Relaxed structures from a DFT study of the reaction Ta-O + HF → Ta-F + H-O of one molecule with one Ta-O bond in amorphous Ta2O5

They can include metastable forms, forms that only their symmetry keeps from distorting, and reference structures, such as a clean host or a free molecule. Many lattices were held, and may come from another functional. Learned potentials proposed many of the starting structures, and made any amorphous part.

A cell of the film with the gas or its products, at a minimum along the reaction's path (1 F, 1 H, 75 O and 30 Ta atoms), relaxed in r2SCAN+rVV10:
107
Lattice="11.6248 -0.4066 0.183 -0.3969 11.5827 -0.0749 0.1841 -0.0758 10.8159" pbc="T T T"
O 0.289 11.281 0.096
O 3.785 11.395 0.275
O 11.067 4.911 0.417
O 0.476 7.676 0.356
Ta 4.9 7.602 0.494
O 7.26 4.103 0.652
H 5.877 2.009 0.924
O 4.265 4.071 0.869
O 9.693 9.336 0.908
O 1.553 3.849 1.143
O 5.753 6.042 1.072
O 3.056 7.361 1.124
Ta 10.67 -0.347 1.206
Ta 10.258 7.652 1.268
O 3.255 1.934 1.415
O 11.171 1.52 1.525
O 9.381 3.6 1.495
Ta 11.365 3.355 1.746
O 2.131 9.951 1.677
O 8.989 6.413 2.064
Ta 1.613 8.185 2.083
O 5.229 8.549 2.091
Ta 3.427 0.055 2.171
O 5.954 2.548 2.316
Ta 7.671 3.316 2.433
O 7.2 10.895 2.423
Ta 4.146 3.279 2.75
O 11.318 8.027 2.765
O 1.429 6.34 2.932
O 4.439 10.852 3.041
O 9.877 10.988 2.967
Ta 5.999 9.725 3.347
O 1.995 0.441 3.38
O 8.471 1.872 3.359
O 7.581 8.388 3.442
O 11.46 3.725 3.525
O 7.664 4.7 3.586
O 4.172 1.616 3.753
O 2.47 3.462 3.824
O 4.833 4.669 3.813
Ta 8.729 0.1 3.916
Ta 8.037 6.647 3.885
O 1.853 8.796 3.987
Ta 1.413 5.078 4.25
O 6.962 10.849 4.9
Ta 2.66 1.379 5.023
O 6.509 6.471 5.028
O 9.45 6.602 5.053
O 5.45 8.983 5.068
O 2.911 5.781 5.178
O 9.812 0.523 5.384
O 0.945 2.059 5.484
Ta 4.812 5.731 5.534
Ta 1.227 9.565 5.546
O 0.18 5.524 5.606
O 2.222 11.235 5.711
O 11.258 10.363 6.065
O 8.563 9.236 6.244
O 11.367 7.943 6.349
O 3.866 2.101 6.391
Ta 6.636 9.514 6.517
Ta 11.146 0.852 6.703
O 7.01 2.363 6.732
O 5.118 4.371 6.666
Ta 10.417 6.051 6.713
O 2.345 8.753 6.771
O 9.063 4.763 6.98
O 4.441 7.022 6.968
O 10.16 2.348 7.246
Ta 10.113 9.266 7.37
O 7.073 11.047 7.497
Ta 5.296 2.588 7.609
O 4.905 9.752 7.618
Ta 8.448 3.097 7.839
O 9.516 7.369 7.846
O 6.865 7.987 7.783
O 10.079 -0.355 7.923
O 0.872 0.93 7.903
Ta 3.639 8.268 8.068
O 11.509 5.686 8.386
O 5.168 0.907 8.494
O 0.02 9.928 8.483
O 6.724 3.708 8.758
O 2.76 10.447 8.799
O 8.361 1.569 9.011
O 2.306 7.282 9.058
O 8.874 9.37 9.098
Ta 1.141 11.318 9.109
Ta 8.502 -0.267 9.193
O 4.39 3.453 9.258
Ta 7.962 7.63 9.256
O 9.447 3.866 9.427
Ta 4.706 10.866 9.451
O 1.948 4.55 9.626
O 4.916 6.191 9.647
Ta 0.963 6.128 9.685
O 2.353 1.534 9.835
O 7.605 5.756 9.793
O 4.431 8.815 9.858
O 6.498 10.785 10.03
Ta 5.813 4.706 10.286
O 9.716 6.799 10.378
Ta 2.955 3.08 10.579
O 6.883 8.172 10.644
O 9.554 0.067 10.84
F 6.1 1.85 10.769
Ta 9.144 4.924 10.843

A cell of the film with the gas or its products, at a minimum along the reaction's path (1 F, 1 H, 75 O and 30 Ta atoms), relaxed in r2SCAN+rVV10:
107
Lattice="11.6248 -0.4066 0.183 -0.3969 11.5827 -0.0749 0.1841 -0.0758 10.8159" pbc="T T T"
O 0.269 11.209 0.139
O 11.119 4.898 0.388
O 0.497 7.66 0.368
Ta 4.844 7.725 0.499
O 3.933 11.11 0.458
H 5.097 2.921 0.631
O 7.251 4.106 0.571
O 4.583 3.76 0.695
O 5.576 6.04 0.904
O 9.708 9.32 0.972
O 3.026 7.411 1.11
Ta 10.677 -0.345 1.246
O 1.713 3.818 1.156
Ta 10.282 7.626 1.251
O 9.431 3.549 1.414
O 11.245 1.504 1.527
O 3.299 1.852 1.635
Ta 11.462 3.346 1.674
O 2 9.897 1.787
O 9.001 6.39 2.026
O 5.197 8.556 2.132
Ta 3.456 -0.129 2.192
Ta 1.578 8.097 2.201
Ta 7.674 3.295 2.345
O 5.989 2.503 2.375
O 7.19 10.888 2.435
O 11.3 7.881 2.82
Ta 4.173 3.078 2.932
O 1.538 6.277 2.992
O 9.873 11.006 3.003
O 4.44 10.849 3.192
O 8.533 1.893 3.32
O 11.499 3.746 3.44
O 7.604 8.375 3.417
Ta 6.034 9.701 3.395
O 2.199 0.451 3.541
O 7.684 4.696 3.487
O 4.713 4.793 3.584
Ta 8.706 0.13 3.904
Ta 8.093 6.63 3.855
O 2.462 3.364 3.954
O 1.863 8.748 4.11
O 4.391 1.77 4.214
Ta 1.438 4.993 4.315
O 6.544 6.445 4.931
O 6.944 10.857 4.907
O 9.49 6.6 5.05
O 5.493 8.953 5.104
Ta 2.674 1.363 5.196
O 2.888 5.708 5.274
O 9.749 0.445 5.42
Ta 4.843 5.661 5.359
O 0.902 2.01 5.463
O 0.148 5.434 5.615
Ta 1.342 9.498 5.721
O 2.249 11.203 5.876
O 11.297 10.307 6.093
O 8.574 9.219 6.258
O 5.246 4.235 6.363
O 11.431 7.897 6.427
Ta 6.66 9.539 6.546
Ta 11.123 0.812 6.671
O 3.673 2.16 6.672
O 7.089 2.416 6.672
Ta 10.446 6.054 6.725
O 4.598 6.919 6.831
O 2.528 8.711 6.919
O 9.061 4.796 6.979
O 10.167 2.346 7.184
Ta 10.13 9.255 7.378
O 7.153 11.058 7.49
Ta 5.317 2.621 7.584
O 4.915 9.752 7.69
Ta 8.486 3.098 7.767
O 6.854 8.024 7.839
O 0.855 0.976 7.871
O 9.512 7.372 7.857
O 10.115 -0.368 7.956
Ta 3.898 8.049 8.11
O 5.438 0.864 8.221
O -0.068 6.11 8.208
O 0.069 9.904 8.473
O 6.737 3.696 8.737
O 2.763 10.866 8.863
O 8.391 1.615 9.034
O 2.386 7.27 9.044
O 4.36 3.687 9.066
O 8.905 9.395 9.136
Ta 1.032 11.391 9.127
Ta 8.517 -0.214 9.212
Ta 7.987 7.691 9.293
O 9.487 3.899 9.376
O 4.92 6.425 9.428
Ta 4.656 11.01 9.431
O 2.018 4.572 9.656
O 7.607 5.786 9.73
Ta 1.032 6.149 9.679
O 4.415 8.907 9.872
O 1.893 1.689 9.975
O 6.476 10.926 10.004
Ta 5.816 4.887 10.068
F 4.435 1.533 10.212
O 9.715 6.793 10.376
Ta 2.981 3.006 10.504
O 6.887 8.195 10.688
Ta 9.17 4.895 10.813
O 9.572 0.07 10.867

A cell of the film after the reaction (1 F, 1 H, 75 O and 30 Ta atoms), relaxed in r2SCAN+rVV10:
107
Lattice="11.6248 -0.4066 0.183 -0.3969 11.5827 -0.0749 0.1841 -0.0758 10.8159" pbc="T T T"
O 0.415 11.224 0.204
O 11.111 4.871 0.419
O 0.568 7.634 0.389
O 4.105 11.378 0.448
O 7.275 4.034 0.537
Ta 5.002 7.66 0.502
O 4.03 4.371 0.92
O 9.768 9.288 0.931
O 5.821 6.045 1.023
H 3.642 5.266 1.088
O 3.149 7.224 1.106
O 1.565 3.798 1.213
Ta 10.376 11.195 1.18
O 3.308 1.95 1.346
Ta 10.343 7.614 1.309
O 9.383 3.544 1.448
O 2.339 9.892 1.713
O 11.14 1.452 1.782
Ta 11.369 3.303 1.766
O 9.083 6.378 2.104
Ta 1.732 8.138 2.094
O 5.208 8.547 2.138
Ta 3.578 0.021 2.229
O 5.868 2.67 2.168
Ta 7.634 3.251 2.34
O 7.241 10.811 2.441
O -0.172 8.429 2.586
Ta 4.141 3.288 2.771
O 1.558 6.318 2.958
O 9.893 10.856 2.995
O 4.504 10.83 3.212
O 8.374 1.8 3.297
O 2.099 0.445 3.371
O 7.584 8.283 3.446
Ta 6.067 9.67 3.406
O 11.451 3.812 3.51
O 7.658 4.653 3.485
O 4.243 1.639 3.76
O 4.79 4.696 3.823
Ta 8.785 0.066 3.911
O 2.473 3.428 3.876
Ta 8.073 6.56 3.911
O 1.942 8.755 4.008
Ta 1.442 5.055 4.279
O 7.061 10.803 4.921
Ta 2.722 1.373 5.043
O 6.56 6.367 5.071
O 9.488 6.582 5.083
O 5.555 8.938 5.141
O 9.908 0.577 5.33
O 2.909 5.756 5.258
O 1.001 2.051 5.464
Ta 1.3 9.552 5.549
O 0.204 5.51 5.623
Ta 4.816 5.744 5.592
O 2.296 11.213 5.68
O 11.319 10.353 6.071
O -0.181 8.348 6.218
O 8.66 9.23 6.299
O 3.942 2.048 6.436
Ta 6.725 9.512 6.583
Ta 11.22 0.825 6.696
O 7.085 2.422 6.713
O 5.076 4.379 6.729
Ta 10.476 6.059 6.748
O 2.418 8.785 6.792
O 9.116 4.777 7.008
O 4.482 7.071 6.982
O 10.226 2.332 7.251
Ta 10.205 9.282 7.418
O 7.219 11.069 7.484
Ta 5.383 2.591 7.637
O 4.993 9.787 7.681
O 1.092 0.891 7.779
Ta 8.537 3.087 7.829
O 6.945 7.986 7.837
O 10.18 -0.318 7.949
O 9.607 7.384 7.905
Ta 3.682 8.306 8.124
O -0.045 6.066 8.22
O 5.505 0.914 8.487
O 0.086 10.044 8.558
O 6.762 3.743 8.737
O 2.785 10.36 8.899
O 8.394 1.603 9.066
O 2.351 7.299 9.068
O 8.948 9.399 9.123
Ta 8.564 -0.244 9.228
Ta 1.203 11.434 9.172
Ta 8.063 7.65 9.299
O 4.477 3.333 9.42
O 9.519 3.881 9.406
Ta 4.693 10.943 9.475
F 3.399 1.048 9.639
O 4.967 6.236 9.599
O 2.074 4.591 9.69
Ta 1.028 6.115 9.713
O 7.66 5.774 9.783
O 4.499 8.846 9.913
O 6.539 10.798 9.976
O 1.295 1.911 10.063
Ta 5.84 4.748 10.222
O 9.785 6.782 10.411
Ta 2.761 2.885 10.545
O 6.985 8.197 10.704
O 9.697 0.041 10.837
Ta 9.19 4.901 10.835

A cell of the film with the gas or its products, at a minimum along the reaction's path (1 F, 1 H, 75 O and 30 Ta atoms), relaxed in r2SCAN+rVV10:
107
Lattice="10.9757 0.3254 0.1783 0.3258 10.6961 0.3065 0.1779 0.3026 11.4036" pbc="T T T"
O 10.532 2.461 0.438
O 1.088 4.497 0.41
O 1.51 10.547 0.372
O 7.225 2.172 0.601
Ta 4.294 6.043 0.727
O 10.352 6.92 1.109
O 3.377 4.596 1.36
O 2.295 7.106 1.4
O 7.535 7.644 1.42
O 6.607 10.256 1.354
Ta 0.399 0.746 1.559
O 9.348 0.747 1.628
O 4.701 1.633 1.693
O 7.938 5.143 1.701
O 1.67 2.078 1.784
Ta 5.996 8.622 1.926
O 4.063 9.074 2.14
Ta 1.786 3.918 2.21
O 5.105 6.559 2.479
Ta 2.452 8.374 2.851
O 1.541 9.985 2.889
O 11.02 4.832 2.97
O 6.788 1.172 3.45
O 3.33 3.171 3.363
O 6.073 3.696 3.407
Ta 7.808 4.64 3.444
Ta 8.652 1.055 3.463
Ta 5.072 2.097 3.489
O 8.692 3.03 3.48
O 0.731 7.447 3.511
O 10.723 1.402 3.615
O 2.113 5.174 3.783
O 6.122 8.614 3.866
O 9.171 5.974 4.203
O 9.024 9.862 4.232
O 3.345 7.698 4.348
Ta 11.18 6.174 4.388
Ta 4.966 6.628 4.548
O 1.24 2.693 4.725
O 6.83 5.933 4.71
O 5.037 10.91 4.943
Ta 2.692 3.809 5.204
O 4.233 2.426 5.302
Ta 0.239 1.103 5.378
O 9.103 1.108 5.408
O 4.212 5.142 5.385
Ta 6.078 9.366 5.699
O 2.048 0.553 5.912
O 0.994 5.112 5.915
O 10.274 7.196 6.018
O 7.911 8.315 6.035
H 5.466 4.236 6.072
O 8.696 4.371 6.085
Ta 8.397 6.343 6.134
O 5.298 7.647 6.074
Ta 9.335 9.835 6.135
O 11.186 10.144 6.105
F 6.241 3.73 6.301
Ta 3.812 0.872 6.444
O 7.327 10.649 6.463
O 10.633 2.491 6.953
O 2.86 3.185 7.076
O 4.825 9.827 7.148
O 6.952 6.236 7.408
O 8.165 2.151 7.593
Ta 0.316 6.125 7.57
O 2.305 6.555 7.558
O 5.305 1.611 7.687
Ta 9.315 3.704 7.797
O 9.381 5.884 7.854
Ta 6.993 0.807 8.042
O 9.096 10.233 8.136
O 10.903 8.261 8.215
O 3.082 0.971 8.358
O 11.163 4.506 8.475
O 4.708 4.642 8.472
O 0.693 10.599 8.842
Ta 3.433 2.873 8.925
O 7.684 4.162 8.948
Ta 3.438 6.05 8.901
O 4.997 7.226 8.972
O 6.68 9.683 9.036
Ta 6.504 5.537 9.091
O 2.483 4.431 9.55
O 3.254 9.304 9.551
Ta 10.263 9.5 9.553
O 9.794 2.871 9.66
O 0.686 6.105 9.671
Ta 5.128 9.1 9.846
O 7.189 1.278 9.929
O 1.761 2.213 9.857
Ta 2.124 10.816 9.918
O 4.696 2.623 10.335
Ta 0.347 3.915 10.265
O 7.518 6.575 10.286
O 9.289 8.25 10.494
O 0.889 8.668 10.577
O 3.104 6.715 10.672
O 5.058 10.733 10.867
O 9.753 10.892 10.864
O 9.746 5.16 10.964
O 5.455 5.379 10.951
Ta 9 1.891 11.135
Ta 1.131 6.984 11.341
Ta 5.774 1.47 11.437
O 5.358 8.163 11.543
Ta 8.786 6.751 11.701

A cell of the film with the gas or its products, at a minimum along the reaction's path (1 F, 1 H, 75 O and 30 Ta atoms), relaxed in r2SCAN+rVV10:
107
Lattice="10.9757 0.3254 0.1783 0.3258 10.6961 0.3065 0.1779 0.3026 11.4036" pbc="T T T"
O 10.558 2.418 0.415
O 1.139 4.453 0.379
O 1.538 10.506 0.352
O 7.246 2.142 0.601
Ta 4.347 6.007 0.783
O 10.379 6.9 1.112
O 6.648 10.212 1.276
O 3.435 4.538 1.405
O 2.339 7.055 1.442
O 7.563 7.587 1.448
Ta 0.444 0.658 1.568
O 9.392 0.706 1.635
O 4.74 1.615 1.692
O 8.031 5.091 1.698
O 1.666 2.038 1.765
Ta 6.051 8.613 1.965
Ta 1.81 3.876 2.176
O 4.131 9.023 2.156
O 5.152 6.482 2.55
O 11.095 4.901 2.899
Ta 2.544 8.293 2.909
O 1.644 9.941 2.881
O 6.831 1.159 3.425
O 3.299 3.041 3.389
O 6.113 3.703 3.377
Ta 7.858 4.62 3.435
Ta 8.694 1.024 3.463
Ta 5.121 2.073 3.495
O 8.742 2.994 3.494
O 10.762 1.316 3.628
O 0.799 7.446 3.564
O 2.178 5.093 3.8
O 6.285 8.879 3.831
Ta 0.281 5.822 4.222
O 9.309 5.809 4.278
O 3.476 7.538 4.325
O 9.093 9.833 4.255
O 7.031 6.234 4.43
O 4.733 0.306 4.627
O 1.067 2.764 4.692
Ta 5.056 6.338 4.664
Ta 2.632 3.669 5.18
O 4.358 2.539 5.331
Ta 0.213 1.092 5.393
O 9.115 1.081 5.42
F 5.797 4.769 5.673
Ta 6.105 9.368 5.678
O 2.08 0.644 5.835
O 3.659 5.336 5.801
O 0.946 5.101 5.948
O 10.27 7.254 6.004
O 5.383 7.579 5.971
O 8.478 4.356 6.118
Ta 8.424 6.368 6.095
O 7.911 8.328 6.071
Ta 9.366 9.801 6.155
O 11.22 10.147 6.168
Ta 3.845 0.922 6.412
O 7.339 10.648 6.444
H 4.275 4.938 6.469
O 10.598 2.508 6.95
O 2.839 3.031 7.049
O 4.783 9.823 7.043
O 7.001 6.296 7.431
O 8.137 2.143 7.573
Ta 0.318 6.119 7.583
O 2.257 6.649 7.636
O 5.325 1.639 7.665
Ta 9.268 3.711 7.778
O 9.395 5.851 7.797
Ta 6.998 0.785 8.04
O 10.834 8.243 8.226
O 9.083 10.233 8.158
O 3.134 0.911 8.358
O 4.684 4.655 8.409
O 11.145 4.502 8.483
O 0.712 10.571 8.838
Ta 3.452 2.831 8.919
O 7.637 4.16 8.915
Ta 3.405 6.055 8.931
O 4.986 7.206 8.975
O 6.62 9.668 9.006
Ta 6.496 5.571 9.076
O 2.482 4.397 9.497
O 3.26 9.241 9.549
O 9.756 2.869 9.642
Ta 10.266 9.494 9.569
O 0.707 6.089 9.691
O 1.791 2.173 9.839
O 7.185 1.249 9.918
Ta 5.122 9.074 9.9
Ta 2.156 10.781 9.902
O 4.714 2.601 10.32
Ta 0.346 3.888 10.257
O 7.542 6.555 10.288
O 9.282 8.263 10.527
O 0.895 8.631 10.581
O 3.134 6.665 10.722
O 5.02 10.713 10.893
O 9.769 10.886 10.871
O 9.768 5.141 10.962
O 5.471 5.359 10.958
Ta 9.027 1.886 11.137
Ta 5.792 1.444 11.436
Ta 1.163 6.961 11.362
O 5.386 8.112 11.568
Ta 8.809 6.743 11.702

A cell of the film after the reaction (1 F, 1 H, 75 O and 30 Ta atoms), relaxed in r2SCAN+rVV10:
107
Lattice="10.9757 0.3254 0.1783 0.3258 10.6961 0.3065 0.1779 0.3026 11.4036" pbc="T T T"
O 1.542 10.523 0.341
O 10.541 2.428 0.423
O 1.133 4.44 0.404
Ta 8.617 6.401 0.353
O 7.241 2.155 0.597
Ta 4.295 6.018 0.751
O 10.368 6.864 1.151
O 6.615 10.199 1.302
O 3.421 4.564 1.446
O 2.335 7.066 1.388
Ta 0.417 0.707 1.531
O 7.533 7.599 1.458
O 9.381 0.718 1.661
O 4.742 1.564 1.655
O 1.695 2.032 1.698
O 8.009 5.108 1.796
Ta 5.987 8.584 1.925
O 4.06 9.11 2.127
Ta 1.813 3.845 2.221
O 5.108 6.636 2.44
Ta 2.473 8.353 2.82
O 1.484 9.906 2.84
O 11.058 4.788 2.981
O 6.265 3.464 3.337
O 6.873 0.983 3.42
O 3.309 2.903 3.362
Ta 8.734 0.961 3.517
Ta 5.154 1.957 3.456
O 8.789 2.932 3.545
Ta 7.872 4.531 3.519
O 0.777 7.388 3.52
O 10.841 1.404 3.633
O 2.139 5.106 3.8
O 6.056 8.543 3.901
F 4.532 4.832 4.03
Ta 0.236 5.807 4.233
O 9.215 5.891 4.282
O 3.373 7.739 4.341
O 9.18 9.766 4.299
Ta 4.968 6.654 4.569
O 6.807 5.876 4.716
O 1.324 2.806 4.841
O 5.068 10.945 4.943
Ta 2.92 3.809 5.142
O 4.535 2.554 5.312
O 9.208 1.027 5.445
Ta 0.33 1.137 5.378
Ta 6.106 9.35 5.736
O 2.155 0.61 5.87
O 3.734 5.609 5.949
O 0.973 5.22 5.975
O 10.228 7.295 6.021
O 8.501 4.306 6.1
Ta 8.364 6.351 6.132
O 5.311 7.658 6.137
O 7.879 8.282 6.053
Ta 9.492 9.741 6.196
O 11.323 10.153 6.164
Ta 3.903 0.985 6.426
H 3.083 6.218 6.374
O 7.398 10.612 6.463
O 10.647 2.52 6.933
O 2.994 3.049 7.006
O 4.882 9.906 7.159
O 6.927 6.183 7.42
O 8.195 2.101 7.577
O 5.393 1.658 7.692
O 2.237 6.716 7.683
Ta 9.291 3.672 7.764
O 9.356 5.846 7.795
Ta 11.244 6.467 7.771
Ta 7.035 0.751 8.03
O 10.817 8.265 8.229
O 9.134 10.212 8.169
O 3.156 0.966 8.358
O 11.121 4.509 8.474
O 4.73 4.61 8.511
Ta 3.469 2.872 8.921
O 7.669 4.115 8.944
Ta 3.463 6.052 8.897
O 0.712 10.57 8.88
O 5.023 7.203 8.988
O 6.711 9.645 9.047
Ta 6.518 5.509 9.122
O 2.457 4.437 9.44
O 3.262 9.272 9.536
O 9.788 2.848 9.643
Ta 10.265 9.48 9.633
O 0.624 6.066 9.705
O 1.785 2.215 9.836
Ta 5.138 9.089 9.84
O 7.228 1.246 9.922
Ta 2.177 10.822 9.895
O 4.705 2.605 10.337
Ta 0.336 3.894 10.25
O 7.559 6.526 10.314
O 9.286 8.233 10.57
O 0.888 8.596 10.599
O 3.108 6.64 10.668
O 5.053 10.723 10.837
O 9.767 10.871 10.917
O 9.738 5.1 11.013
O 5.478 5.36 10.985
Ta 9.011 1.888 11.138
Ta 5.806 1.434 11.406
Ta 1.132 6.918 11.363
O 5.354 8.152 11.536
